Relaxed crystal structures

CsMn(CN)3 (Fm-3m), relaxed in r2SCAN:
{"group": "Fm-3m", "cell": {"a": 10.053}, "sites": [["Cs", "8c", 0.25, 0.25, 0.25], ["Mn", "4a", 0, 0, 0], ["Mn", "4b", 0.5, 0.5, 0.5], ["C", "24e", 0.1902, 0, 0], ["N", "24e", 0.3071, 0, 0]]}

Np2C3 (I-43d), relaxed in r2SCAN:
{"group": "I-43d", "cell": {"a": 8.235}, "sites": [["Np", "16c", 0.0481, 0.0481, 0.0481], ["C", "24d", 0.291, 0, 0.25]]}
